Relaxed structures from a DFT study of Hf on Mo's site in free-standing monolayer 2H-MoS2

They can include metastable forms and reference structures, such as a clean host or a free molecule. Learned potentials proposed many of the starting structures, and made any amorphous part.

A slab (HfMo35S72, charge +2, net moment 2 μB), relaxed in r2SCAN+rVV10:
108
Lattice="19.0338 0 0 -9.5169 16.4837 0 0 0 19" pbc="T T F"
S 6.356 1.837 7.943
S 9.516 1.835 7.94
S 12.681 1.84 7.943
S 0 1.95 7.937
S -1.6 4.643 7.942
S 1.605 4.638 7.937
S 4.767 4.584 7.942
S 7.934 4.583 7.942
S 11.102 4.58 7.943
S 14.265 4.583 7.943
S -3.175 7.342 7.94
S 3.179 7.343 7.94
S 6.35 7.324 7.94
S 9.516 7.322 7.942
S 12.687 7.327 7.939
S 0.001 7.351 7.939
S -4.748 10.061 7.939
S -1.581 10.078 7.939
S 1.585 10.075 7.938
S 4.748 10.061 7.94
S 7.931 10.064 7.942
S 11.105 10.062 7.943
S -6.298 12.779 7.937
S -3.15 12.809 7.94
S 0 12.816 7.939
S 3.153 12.809 7.939
S 6.304 12.776 7.937
S -7.823 15.507 7.932
S 4.697 15.55 7.942
S 7.829 15.51 7.937
S -4.698 15.55 7.937
S -1.569 15.566 7.939
S 1.572 15.564 7.94
S 3.176 1.831 7.957
S 15.866 1.83 7.958
S 9.52 12.819 7.957
Mo 6.371 0 9.5
Mo 9.52 0.001 9.5
Mo 12.66 0.009 9.5
Mo 4.767 2.75 9.5
Mo 11.094 2.747 9.5
Mo 14.281 2.745 9.5
Mo -1.599 2.838 9.5
Mo 1.597 2.833 9.5
Mo 7.939 2.754 9.5
Mo 0.007 5.528 9.5
Mo 3.19 5.521 9.5
Mo 6.347 5.497 9.5
Mo 9.52 5.494 9.5
Mo 12.686 5.504 9.5
Mo 15.84 5.517 9.5
Mo -4.757 8.24 9.5
Mo 4.765 8.239 9.5
Mo 7.931 8.241 9.5
Mo 11.102 8.233 9.5
Mo -1.586 8.258 9.5
Mo 1.586 8.252 9.5
Mo -6.33 10.968 9.5
Mo -3.165 10.98 9.5
Mo 0.005 10.988 9.5
Mo 3.164 10.986 9.5
Mo 6.331 10.962 9.5
Mo 9.52 10.982 9.5
Mo -7.863 13.673 9.5
Mo -4.727 13.719 9.5
Mo -1.574 13.736 9.5
Mo 1.573 13.73 9.5
Mo 4.734 13.716 9.5
Mo 7.863 13.686 9.5
Hf -9.505 16.478 9.5
Mo -6.254 16.458 9.5
Mo 6.261 16.45 9.5
S 3.177 1.831 11.043
S 15.866 1.83 11.042
S 9.52 12.819 11.043
S 6.356 1.837 11.057
S 9.516 1.835 11.061
S 12.681 1.84 11.057
S 0 1.95 11.063
S -1.6 4.643 11.058
S 1.605 4.638 11.063
S 4.767 4.584 11.059
S 7.934 4.583 11.059
S 11.102 4.58 11.057
S 14.265 4.583 11.057
S -3.175 7.342 11.06
S 3.179 7.343 11.061
S 6.35 7.324 11.06
S 9.516 7.322 11.058
S 12.687 7.327 11.061
S 0.001 7.351 11.061
S -4.748 10.061 11.061
S -1.581 10.078 11.062
S 1.585 10.075 11.062
S 4.748 10.061 11.061
S 7.931 10.064 11.058
S 11.105 10.062 11.057
S -6.298 12.779 11.063
S -3.15 12.809 11.06
S 0 12.816 11.062
S 3.153 12.809 11.061
S 6.304 12.776 11.063
S -7.823 15.507 11.068
S 4.697 15.55 11.058
S 7.829 15.51 11.063
S -4.698 15.55 11.063
S -1.57 15.566 11.061
S 1.571 15.564 11.06

A slab (HfMo35S72, charge +2), relaxed in r2SCAN+rVV10:
108
Lattice="19.0338 0 0 -9.5169 16.4837 0 0 0 19" pbc="T T F"
S 6.352 1.84 7.942
S 9.519 1.833 7.939
S 12.674 1.834 7.942
S 0.006 1.955 7.945
S -1.609 4.64 7.942
S 4.768 4.58 7.942
S 7.93 4.58 7.941
S 11.099 4.584 7.94
S 14.266 4.581 7.944
S 1.599 4.654 7.934
S -3.18 7.347 7.937
S 3.175 7.343 7.939
S 6.348 7.329 7.938
S 9.518 7.321 7.939
S 12.681 7.323 7.938
S 0 7.352 7.938
S -4.746 10.058 7.936
S -1.586 10.075 7.937
S 1.582 10.08 7.937
S 4.748 10.061 7.937
S 7.923 10.061 7.94
S 11.101 10.066 7.943
S -6.309 12.775 7.944
S -3.15 12.809 7.937
S 0.002 12.814 7.937
S 3.147 12.807 7.936
S 6.307 12.783 7.95
S -7.819 15.517 7.941
S -4.689 15.542 7.935
S 7.825 15.513 7.941
S -1.572 15.563 7.939
S 1.57 15.566 7.939
S 4.702 15.552 7.948
S 3.158 1.826 7.963
S 15.86 1.844 7.956
S 9.524 12.811 7.953
Mo 6.372 0.007 9.499
Mo 9.514 0.001 9.5
Mo 12.658 0.004 9.502
Mo 4.751 2.742 9.5
Mo 7.94 2.747 9.499
Mo 14.267 2.744 9.502
Mo -1.61 2.829 9.502
Mo 11.096 2.754 9.5
Mo 1.594 2.862 9.501
Mo -3.193 5.527 9.5
Mo -0.004 5.53 9.5
Mo 3.192 5.517 9.499
Mo 6.347 5.504 9.498
Mo 9.513 5.493 9.499
Mo 12.684 5.498 9.5
Mo 4.757 8.24 9.499
Mo 7.934 8.236 9.499
Mo 11.101 8.238 9.499
Mo 14.27 8.24 9.499
Mo -1.587 8.253 9.499
Mo 1.586 8.26 9.499
Mo -6.326 10.958 9.499
Mo -3.165 10.985 9.499
Mo -0.004 10.987 9.499
Mo 3.164 10.983 9.5
Mo 6.33 10.961 9.5
Mo 9.51 10.982 9.5
Mo -7.885 13.681 9.501
Mo -4.729 13.716 9.499
Mo -1.571 13.729 9.499
Mo 1.575 13.733 9.5
Mo 4.721 13.715 9.502
Mo 7.886 13.697 9.502
Mo -6.244 16.435 9.501
Hf -9.513 16.48 9.503
Mo 6.278 16.459 9.503
S 3.159 1.827 11.038
S 15.86 1.844 11.048
S 9.525 12.809 11.05
S 6.352 1.84 11.057
S 9.518 1.833 11.061
S 12.673 1.835 11.061
S 0.007 1.957 11.059
S -1.609 4.642 11.059
S 4.769 4.581 11.056
S 7.93 4.58 11.056
S 11.098 4.585 11.059
S 14.265 4.583 11.056
S 1.6 4.655 11.066
S -3.18 7.348 11.062
S 3.175 7.343 11.059
S 6.348 7.328 11.06
S 9.518 7.321 11.059
S 12.681 7.324 11.06
S 0 7.352 11.061
S -4.745 10.058 11.062
S -1.586 10.075 11.06
S 1.582 10.079 11.061
S 4.747 10.06 11.062
S 7.923 10.06 11.059
S 11.102 10.065 11.055
S -6.307 12.774 11.055
S -3.15 12.809 11.061
S 0.002 12.814 11.062
S 3.146 12.806 11.065
S 6.307 12.782 11.053
S -7.817 15.516 11.063
S -4.687 15.541 11.065
S 7.824 15.512 11.064
S -1.572 15.563 11.059
S 1.569 15.566 11.062
S 4.701 15.552 11.056

A slab (HfMo35S72), relaxed in r2SCAN+rVV10:
108
Lattice="19.0338 0 0 -9.5169 16.4837 0 0 0 19" pbc="T T F"
S 6.354 1.834 7.945
S 9.518 1.834 7.943
S 12.684 1.835 7.944
S -0.002 1.95 7.934
S -1.597 4.637 7.942
S 1.603 4.627 7.945
S 4.766 4.585 7.945
S 7.934 4.581 7.943
S 11.102 4.58 7.943
S 14.271 4.584 7.944
S -3.174 7.342 7.94
S 0.002 7.35 7.939
S 3.177 7.341 7.939
S 6.348 7.325 7.943
S 9.518 7.324 7.943
S 12.689 7.325 7.943
S -4.745 10.063 7.94
S -1.581 10.076 7.94
S 1.583 10.075 7.94
S 4.748 10.062 7.94
S 7.931 10.067 7.944
S 11.105 10.066 7.944
S -6.299 12.781 7.942
S -3.15 12.81 7.939
S 0.001 12.817 7.94
S 3.152 12.809 7.94
S 6.302 12.779 7.941
S -7.828 15.506 7.934
S 7.831 15.51 7.94
S -4.708 15.558 7.945
S -1.571 15.564 7.939
S 1.571 15.564 7.94
S 4.702 15.551 7.941
S 3.18 1.836 7.951
S 15.864 1.831 7.959
S 9.519 12.823 7.959
Hf 0.012 0.006 9.5
Mo 9.517 0 9.5
Mo 12.66 -0.001 9.5
Mo 11.101 2.749 9.5
Mo -1.595 2.827 9.5
Mo 1.609 2.806 9.5
Mo 4.765 2.751 9.5
Mo 7.936 2.751 9.5
Mo 14.274 2.75 9.5
Mo -3.185 5.521 9.5
Mo 0.003 5.531 9.5
Mo 3.186 5.522 9.499
Mo 6.35 5.497 9.5
Mo 9.518 5.495 9.5
Mo 12.687 5.497 9.5
Mo -4.757 8.242 9.5
Mo 4.759 8.242 9.5
Mo 7.932 8.238 9.5
Mo 11.104 8.238 9.5
Mo -1.585 8.253 9.499
Mo 1.589 8.253 9.499
Mo -6.328 10.965 9.5
Mo -3.161 10.984 9.5
Mo 0.001 10.989 9.5
Mo 3.164 10.983 9.5
Mo 6.329 10.964 9.5
Mo 9.519 10.986 9.5
Mo -7.865 13.687 9.5
Mo -4.725 13.72 9.5
Mo -1.575 13.733 9.5
Mo 1.577 13.732 9.5
Mo 4.727 13.718 9.5
Mo 7.868 13.683 9.5
Mo -6.282 16.474 9.5
Mo -3.141 16.481 9.5
Mo 6.268 16.455 9.5
S 3.181 1.836 11.049
S 15.864 1.832 11.041
S 9.519 12.823 11.041
S 6.354 1.834 11.055
S 9.518 1.834 11.056
S 12.684 1.835 11.055
S -0.002 1.95 11.066
S -1.597 4.637 11.057
S 1.603 4.627 11.054
S 4.766 4.585 11.055
S 7.934 4.58 11.057
S 11.102 4.58 11.056
S 14.271 4.584 11.056
S -3.174 7.342 11.059
S 0.002 7.35 11.06
S 3.177 7.341 11.06
S 6.348 7.325 11.056
S 9.518 7.324 11.056
S 12.689 7.325 11.057
S -4.745 10.063 11.059
S -1.581 10.076 11.059
S 1.583 10.075 11.059
S 4.747 10.062 11.06
S 7.931 10.066 11.055
S 11.105 10.066 11.056
S -6.299 12.781 11.058
S -3.15 12.81 11.06
S 0.001 12.817 11.059
S 3.152 12.808 11.06
S 6.302 12.779 11.059
S -7.828 15.506 11.066
S 7.831 15.51 11.06
S -4.708 15.558 11.055
S -1.571 15.564 11.06
S 1.571 15.564 11.06
S 4.702 15.551 11.059

A slab (HfMo35S72, net moment 2 μB), relaxed in r2SCAN+rVV10:
108
Lattice="19.0338 0 0 -9.5169 16.4837 0 0 0 19" pbc="T T F"
S 3.185 1.838 7.946
S 6.354 1.833 7.945
S 9.517 1.834 7.943
S 12.685 1.835 7.945
S -0.007 1.941 7.921
S -1.594 4.632 7.938
S 1.602 4.613 7.946
S 4.765 4.586 7.944
S 7.934 4.58 7.943
S 11.102 4.579 7.944
S 14.271 4.584 7.942
S -3.173 7.339 7.942
S 0.003 7.345 7.94
S 3.176 7.338 7.939
S 6.347 7.324 7.943
S 9.518 7.324 7.944
S 12.69 7.326 7.943
S -4.747 10.065 7.942
S -1.581 10.076 7.94
S 1.583 10.074 7.94
S 4.749 10.062 7.941
S 7.932 10.067 7.945
S 11.106 10.067 7.943
S -6.3 12.785 7.937
S -3.154 12.813 7.94
S 0 12.817 7.94
S 3.155 12.81 7.941
S 6.302 12.782 7.933
S -7.838 15.505 7.921
S 7.838 15.513 7.931
S -4.72 15.563 7.945
S -1.574 15.564 7.939
S 1.572 15.564 7.941
S 4.706 15.551 7.934
S 15.863 1.828 7.96
S 9.515 12.825 7.962
Hf 0.017 0.007 9.5
Mo 3.223 0.005 9.5
Mo 9.517 0 9.5
Mo 11.1 2.748 9.5
Mo -1.589 2.827 9.5
Mo 1.613 2.786 9.5
Mo 4.767 2.752 9.5
Mo 7.935 2.751 9.5
Mo 14.274 2.753 9.5
Mo -3.183 5.515 9.5
Mo 0.002 5.525 9.5
Mo 3.183 5.518 9.5
Mo 6.35 5.496 9.5
Mo 9.518 5.495 9.5
Mo 12.688 5.497 9.5
Mo -4.757 8.242 9.5
Mo 1.588 8.25 9.5
Mo 4.758 8.241 9.5
Mo 7.93 8.238 9.5
Mo 11.105 8.239 9.5
Mo -1.584 8.252 9.5
Mo -6.331 10.969 9.5
Mo -3.162 10.985 9.5
Mo 0.001 10.989 9.5
Mo 3.164 10.982 9.5
Mo 6.331 10.969 9.5
Mo 9.521 10.984 9.5
Mo -7.858 13.69 9.5
Mo -4.731 13.722 9.5
Mo -1.577 13.734 9.5
Mo 1.577 13.732 9.5
Mo 4.734 13.722 9.5
Mo 7.858 13.678 9.5
Mo -3.146 16.48 9.5
Mo 3.148 16.48 9.5
Mo 6.26 16.455 9.5
S 15.863 1.828 11.039
S 9.515 12.825 11.038
S 3.185 1.838 11.054
S 6.354 1.833 11.055
S 9.517 1.834 11.057
S 12.685 1.835 11.055
S -0.007 1.941 11.078
S -1.594 4.632 11.061
S 1.601 4.613 11.054
S 4.765 4.586 11.056
S 7.934 4.58 11.057
S 11.102 4.58 11.056
S 14.271 4.584 11.057
S -3.173 7.339 11.058
S 0.003 7.345 11.06
S 3.175 7.338 11.06
S 6.347 7.324 11.057
S 9.518 7.324 11.056
S 12.69 7.326 11.057
S -4.747 10.065 11.058
S -1.581 10.076 11.06
S 1.583 10.074 11.059
S 4.748 10.062 11.059
S 7.932 10.067 11.055
S 11.106 10.067 11.057
S -6.3 12.785 11.063
S -3.154 12.813 11.06
S 0 12.817 11.059
S 3.155 12.81 11.058
S 6.302 12.782 11.067
S -7.838 15.505 11.079
S 7.838 15.513 11.069
S -4.72 15.563 11.055
S -1.574 15.564 11.06
S 1.572 15.564 11.059
S 4.706 15.551 11.065

A slab (HfMo35S72, charge +1, net moment 1 μB), relaxed in r2SCAN+rVV10:
108
Lattice="19.0338 0 0 -9.5169 16.4837 0 0 0 19" pbc="T T F"
S 6.354 1.836 7.943
S 9.519 1.834 7.937
S 12.682 1.834 7.938
S 0.006 1.947 7.935
S -1.599 4.634 7.94
S 1.603 4.636 7.939
S 4.769 4.583 7.943
S 7.935 4.578 7.941
S 11.101 4.58 7.939
S 14.269 4.584 7.94
S -3.175 7.34 7.937
S 0.003 7.347 7.939
S 3.179 7.338 7.94
S 6.348 7.322 7.94
S 9.519 7.321 7.94
S 12.689 7.322 7.937
S -4.745 10.06 7.936
S -1.58 10.073 7.936
S 1.585 10.073 7.936
S 4.751 10.059 7.937
S 7.932 10.06 7.939
S 11.104 10.061 7.941
S -6.298 12.776 7.934
S -3.151 12.808 7.937
S 0.003 12.815 7.935
S 3.155 12.806 7.935
S 6.305 12.777 7.935
S -7.823 15.507 7.932
S -4.696 15.549 7.935
S 7.834 15.507 7.933
S -1.569 15.563 7.936
S 1.572 15.563 7.935
S 4.705 15.551 7.937
S 3.178 1.827 7.961
S 15.862 1.833 7.955
S 9.525 12.818 7.956
Mo 6.375 -0.002 9.499
Mo 9.518 0 9.496
Mo 12.661 0 9.495
Mo 7.94 2.747 9.498
Mo 11.101 2.748 9.496
Mo 14.271 2.749 9.496
Mo -1.601 2.826 9.5
Mo 1.601 2.832 9.502
Mo 4.765 2.751 9.501
Mo -3.187 5.518 9.498
Mo 0.003 5.527 9.501
Mo 3.19 5.516 9.501
Mo 6.351 5.496 9.5
Mo 9.518 5.493 9.497
Mo 12.686 5.496 9.496
Mo -4.759 8.24 9.496
Mo 4.762 8.239 9.499
Mo 7.932 8.234 9.498
Mo 11.107 8.233 9.497
Mo -1.585 8.25 9.498
Mo 1.59 8.252 9.499
Mo -6.328 10.963 9.497
Mo -3.161 10.98 9.496
Mo 0.002 10.988 9.496
Mo 3.165 10.98 9.496
Mo 6.335 10.962 9.497
Mo 9.517 10.981 9.497
Mo -7.859 13.672 9.499
Mo -4.729 13.719 9.498
Mo -1.572 13.73 9.496
Mo 1.579 13.73 9.495
Mo 4.732 13.717 9.495
Mo 7.865 13.682 9.498
Hf -9.507 16.478 9.5
Mo -6.253 16.453 9.501
Mo 6.27 16.456 9.497
S 3.178 1.826 11.043
S 15.859 1.832 11.041
S 9.524 12.817 11.04
S 6.357 1.835 11.056
S 9.521 1.833 11.056
S 12.681 1.834 11.053
S 0.004 1.946 11.066
S -1.601 4.635 11.058
S 1.602 4.636 11.064
S 4.77 4.584 11.059
S 7.937 4.578 11.056
S 11.102 4.579 11.054
S 14.268 4.583 11.054
S -3.176 7.341 11.058
S 0.002 7.349 11.059
S 3.179 7.34 11.059
S 6.349 7.324 11.057
S 9.52 7.321 11.055
S 12.688 7.322 11.056
S -4.745 10.06 11.057
S -1.58 10.074 11.057
S 1.584 10.075 11.058
S 4.751 10.061 11.057
S 7.932 10.06 11.055
S 11.105 10.061 11.053
S -6.297 12.775 11.061
S -3.15 12.807 11.056
S 0.004 12.815 11.056
S 3.154 12.807 11.056
S 6.303 12.777 11.058
S -7.823 15.505 11.068
S -4.694 15.548 11.064
S 7.833 15.506 11.064
S -1.567 15.562 11.057
S 1.572 15.563 11.055
S 4.703 15.551 11.054

A slab (HfMo35S72, charge +1, net moment 3 μB), relaxed in r2SCAN+rVV10:
108
Lattice="19.0338 0 0 -9.5169 16.4837 0 0 0 19" pbc="T T F"
S 6.352 1.837 7.949
S 9.514 1.835 7.941
S 12.679 1.837 7.938
S 0.003 1.945 7.929
S -1.597 4.633 7.938
S 1.601 4.632 7.944
S 7.932 4.58 7.949
S 11.099 4.581 7.944
S 14.267 4.586 7.942
S -3.176 7.339 7.944
S 0.001 7.344 7.948
S 3.177 7.336 7.95
S 6.346 7.322 7.948
S 9.516 7.322 7.947
S 12.687 7.325 7.943
S -4.75 10.063 7.943
S -1.583 10.073 7.943
S 1.583 10.072 7.943
S 4.749 10.059 7.944
S 7.931 10.06 7.944
S 11.103 10.062 7.944
S -6.305 12.782 7.936
S -3.157 12.81 7.943
S -0.001 12.815 7.94
S 3.155 12.808 7.938
S 6.306 12.78 7.931
S -7.831 15.513 7.928
S 7.836 15.512 7.921
S -4.706 15.553 7.938
S -1.575 15.565 7.942
S 1.571 15.565 7.937
S 4.705 15.552 7.927
S 3.174 1.833 7.967
S 15.862 1.834 7.955
S 4.767 4.584 7.953
S 9.518 12.817 7.957
Hf 0.001 -0.001 9.5
Mo 6.368 0 9.505
Mo 9.517 0.002 9.499
Mo 12.666 0 9.493
Mo 7.937 2.748 9.505
Mo 11.097 2.748 9.498
Mo -1.602 2.834 9.502
Mo 1.602 2.833 9.509
Mo 4.766 2.751 9.51
Mo 14.268 2.751 9.496
Mo -3.185 5.514 9.502
Mo 0 5.52 9.508
Mo 3.185 5.513 9.511
Mo 6.349 5.498 9.509
Mo 9.517 5.494 9.504
Mo 12.685 5.498 9.5
Mo 4.761 8.24 9.507
Mo 7.929 8.236 9.505
Mo 11.104 8.236 9.502
Mo 14.273 8.24 9.502
Mo -1.588 8.251 9.505
Mo 1.588 8.251 9.507
Mo -6.334 10.968 9.501
Mo -3.165 10.982 9.502
Mo 0 10.988 9.502
Mo 3.165 10.982 9.501
Mo 6.334 10.968 9.5
Mo 9.517 10.981 9.501
Mo -7.865 13.678 9.501
Mo -4.736 13.723 9.503
Mo -1.577 13.732 9.501
Mo 1.577 13.732 9.497
Mo 4.736 13.723 9.494
Mo 7.864 13.679 9.496
Mo -6.261 16.454 9.506
Mo 6.262 16.454 9.493
S 15.858 1.829 11.038
S 9.515 12.819 11.042
S 3.173 1.831 11.051
S 6.356 1.834 11.065
S 9.52 1.832 11.06
S 12.681 1.834 11.053
S -0.003 1.94 11.079
S -1.602 4.63 11.07
S 1.598 4.631 11.075
S 4.768 4.583 11.068
S 7.936 4.579 11.063
S 11.102 4.578 11.058
S 14.266 4.582 11.057
S -3.178 7.338 11.062
S -0.001 7.345 11.066
S 3.177 7.34 11.068
S 6.348 7.325 11.066
S 9.518 7.322 11.061
S 12.687 7.324 11.061
S -4.75 10.063 11.061
S -1.583 10.076 11.063
S 1.584 10.077 11.064
S 4.75 10.066 11.062
S 7.93 10.065 11.059
S 11.103 10.063 11.059
S -6.306 12.782 11.068
S -3.155 12.81 11.061
S 0.002 12.818 11.06
S 3.157 12.813 11.056
S 6.304 12.784 11.062
S -7.835 15.51 11.077
S 7.832 15.512 11.071
S -4.705 15.55 11.071
S -1.57 15.564 11.06
S 1.575 15.565 11.055
S 4.705 15.553 11.059

A slab (HfMo35S72, charge +1, net moment 1 μB), relaxed in HSE06:
108
Lattice="18.902 0 0 -9.451 16.3696 0 0 0 19" pbc="T T F"
S 9.451 1.822 7.947
S 12.591 1.823 7.948
S 0.003 1.948 7.936
S 11.023 4.549 7.949
S -1.589 4.609 7.945
S 1.591 4.61 7.943
S 14.168 4.554 7.949
S -3.155 7.291 7.947
S 0.001 7.299 7.948
S 3.156 7.289 7.949
S 6.303 7.273 7.949
S 9.452 7.271 7.95
S 12.599 7.273 7.948
S -4.714 9.991 7.947
S -1.571 10.005 7.946
S 1.572 10.005 7.946
S 4.716 9.991 7.947
S 7.875 9.991 7.949
S -6.252 12.686 7.94
S -3.13 12.72 7.948
S 0 12.727 7.945
S 3.13 12.719 7.946
S 6.254 12.687 7.94
S -7.759 15.394 7.935
S -4.661 15.441 7.94
S 4.665 15.442 7.942
S 7.765 15.393 7.934
S -1.559 15.457 7.947
S 1.559 15.457 7.945
S 3.156 1.816 7.97
S 6.311 1.825 7.952
S 15.749 1.821 7.966
S 7.879 4.549 7.95
S 4.735 4.554 7.951
S 11.027 9.992 7.951
S 9.457 12.729 7.968
Mo 6.329 -0.001 9.5
Mo 9.451 0.002 9.498
Mo 12.572 0 9.497
Mo 4.735 2.735 9.501
Mo 7.883 2.73 9.5
Mo 11.022 2.731 9.498
Mo 14.168 2.733 9.498
Mo -1.594 2.821 9.5
Mo 1.591 2.826 9.501
Mo -3.165 5.482 9.499
Mo 0.002 5.491 9.501
Mo 3.166 5.48 9.501
Mo 6.306 5.459 9.501
Mo 9.451 5.456 9.499
Mo 12.597 5.459 9.498
Mo -1.576 8.196 9.499
Mo 1.578 8.196 9.5
Mo 4.728 8.183 9.5
Mo 7.876 8.179 9.5
Mo 11.028 8.178 9.499
Mo 14.175 8.184 9.499
Mo -6.285 10.889 9.499
Mo -3.141 10.905 9.499
Mo 0.001 10.913 9.499
Mo 3.142 10.906 9.498
Mo 6.288 10.888 9.499
Mo 9.449 10.901 9.499
Mo -7.797 13.569 9.5
Mo -4.697 13.625 9.5
Mo -1.563 13.637 9.499
Mo 1.565 13.637 9.497
Mo 4.696 13.623 9.497
Mo 7.799 13.579 9.498
Mo -6.198 16.337 9.501
Mo 6.211 16.339 9.498
Hf -9.444 16.365 9.499
S 3.156 1.816 11.032
S 6.312 1.824 11.049
S 9.453 1.822 11.05
S 12.591 1.823 11.047
S 15.748 1.821 11.031
S 7.881 4.548 11.049
S 11.024 4.549 11.048
S 14.168 4.553 11.048
S 9.452 7.271 11.048
S 12.599 7.273 11.05
S 7.874 9.992 11.049
S 11.026 9.992 11.048
S 3.13 12.72 11.05
S 9.456 12.729 11.03
S 1.559 15.457 11.049
S 0.002 1.947 11.064
S -1.591 4.609 11.055
S 1.59 4.61 11.059
S 4.736 4.554 11.051
S -3.155 7.291 11.051
S 0.001 7.3 11.052
S 3.156 7.291 11.052
S 6.304 7.274 11.051
S -4.714 9.991 11.051
S -1.57 10.006 11.052
S 1.572 10.006 11.052
S 4.716 9.992 11.051
S -6.252 12.686 11.059
S -3.129 12.72 11.05
S 0.001 12.728 11.051
S 6.254 12.687 11.056
S -7.76 15.393 11.066
S -4.66 15.44 11.06
S 4.664 15.442 11.052
S 7.765 15.393 11.062
S -1.558 15.456 11.051

A slab (HfMo35S72, charge +1, net moment 3 μB), relaxed in HSE06:
108
Lattice="18.902 0 0 -9.451 16.3696 0 0 0 19" pbc="T T F"
S 9.45 1.822 7.949
S 12.591 1.824 7.95
S 0.001 1.945 7.931
S -1.588 4.607 7.94
S 1.59 4.607 7.941
S -3.155 7.289 7.95
S 12.599 7.274 7.949
S -4.716 9.992 7.95
S -1.571 10.005 7.949
S 1.572 10.005 7.949
S 4.716 9.991 7.95
S -6.256 12.69 7.94
S 0 12.727 7.948
S 3.132 12.72 7.949
S 6.256 12.689 7.939
S -7.766 15.397 7.931
S -4.667 15.442 7.94
S 4.667 15.442 7.938
S 7.767 15.396 7.929
S -1.561 15.457 7.95
S 1.56 15.457 7.948
S 3.153 1.82 7.972
S 6.311 1.824 7.952
S 15.75 1.82 7.97
S 7.879 4.549 7.953
S 11.023 4.549 7.952
S 4.735 4.553 7.953
S 14.168 4.554 7.951
S 0.001 7.297 7.951
S 3.156 7.289 7.951
S 6.303 7.273 7.951
S 9.451 7.271 7.952
S 7.875 9.992 7.951
S 11.027 9.992 7.951
S -3.132 12.721 7.95
S 9.452 12.729 7.97
Hf 0 0 9.5
Mo 6.325 0 9.501
Mo 9.451 0.003 9.5
Mo 12.577 0 9.499
Mo 4.737 2.735 9.502
Mo 7.882 2.73 9.501
Mo 11.021 2.73 9.5
Mo 14.166 2.734 9.5
Mo -1.593 2.828 9.501
Mo 1.594 2.828 9.502
Mo -3.162 5.478 9.501
Mo 0 5.485 9.502
Mo 3.163 5.478 9.502
Mo 6.305 5.46 9.502
Mo 9.451 5.456 9.501
Mo 12.597 5.461 9.5
Mo -1.577 8.195 9.501
Mo 1.578 8.195 9.502
Mo 4.728 8.183 9.502
Mo 7.875 8.179 9.501
Mo 11.028 8.179 9.501
Mo 14.174 8.183 9.501
Mo -6.288 10.892 9.501
Mo -3.142 10.906 9.501
Mo 0 10.913 9.501
Mo 3.142 10.906 9.501
Mo 6.288 10.891 9.5
Mo 9.451 10.9 9.501
Mo -7.799 13.575 9.501
Mo -4.7 13.627 9.501
Mo -1.565 13.638 9.501
Mo 1.565 13.638 9.5
Mo 4.701 13.627 9.499
Mo 7.798 13.575 9.499
Mo -6.204 16.335 9.502
Mo 6.205 16.335 9.499
S 3.153 1.82 11.032
S 12.591 1.823 11.049
S 15.749 1.819 11.03
S 11.023 4.548 11.049
S 14.167 4.553 11.05
S 9.451 12.729 11.031
S 6.311 1.824 11.052
S 9.452 1.821 11.052
S 0 1.944 11.071
S 7.88 4.549 11.051
S -1.589 4.606 11.062
S 1.589 4.606 11.063
S 4.735 4.553 11.052
S -3.155 7.289 11.052
S 0 7.297 11.053
S 3.156 7.289 11.053
S 6.304 7.274 11.053
S 9.451 7.271 11.05
S 12.599 7.274 11.052
S -4.716 9.992 11.052
S -1.571 10.006 11.054
S 1.572 10.006 11.054
S 4.716 9.993 11.052
S 7.875 9.992 11.051
S 11.027 9.992 11.051
S -6.256 12.69 11.062
S -3.131 12.721 11.052
S 0.001 12.728 11.053
S 3.132 12.722 11.051
S 6.256 12.69 11.06
S -7.768 15.397 11.07
S -4.667 15.442 11.062
S 4.667 15.442 11.06
S 7.766 15.396 11.07
S -1.56 15.457 11.052
S 1.561 15.457 11.051
